Relaxed crystal structures

Pt2CuAl (I4/mmm), relaxed in r2SCAN:
{"group": "I4/mmm", "cell": {"a": 4.001, "c": 6.866}, "sites": [["Pt", "4d", 0, 0.5, 0.25], ["Al", "2a", 0, 0, 0], ["Cu", "2b", 0, 0, 0.5]]}

Pt2NiAl (I4/mmm), relaxed in r2SCAN:
{"group": "I4/mmm", "cell": {"a": 3.936, "c": 7.039}, "sites": [["Pt", "4d", 0, 0.5, 0.25], ["Al", "2a", 0, 0, 0], ["Ni", "2b", 0, 0, 0.5]]}

Pt3Al (I4/mmm), relaxed in r2SCAN:
{"group": "I4/mmm", "cell": {"a": 3.944, "c": 7.663}, "sites": [["Pt", "4d", 0, 0.5, 0.25], ["Al", "2a", 0, 0, 0], ["Pt", "2b", 0, 0, 0.5]]}

Pt3In (I4/mmm), no spin, relaxed in r2SCAN:
{"group": "I4/mmm", "cell": {"a": 4.085, "c": 7.818}, "sites": [["Pt", "4d", 0, 0.5, 0.25], ["In", "2a", 0, 0, 0], ["Pt", "2b", 0, 0, 0.5]]}

Pd2AuAl (I4/mmm), relaxed in r2SCAN:
{"group": "I4/mmm", "cell": {"a": 4.045, "c": 7.435}, "sites": [["Pd", "4d", 0, 0.5, 0.25], ["Al", "2a", 0, 0, 0], ["Au", "2b", 0, 0, 0.5]]}

Rh2NiAl (Fm-3m), relaxed in r2SCAN:
{"group": "Fm-3m", "cell": {"a": 5.907}, "sites": [["Rh", "8c", 0.25, 0.25, 0.25], ["Ni", "4a", 0, 0, 0], ["Al", "4b", 0.5, 0.5, 0.5]]}
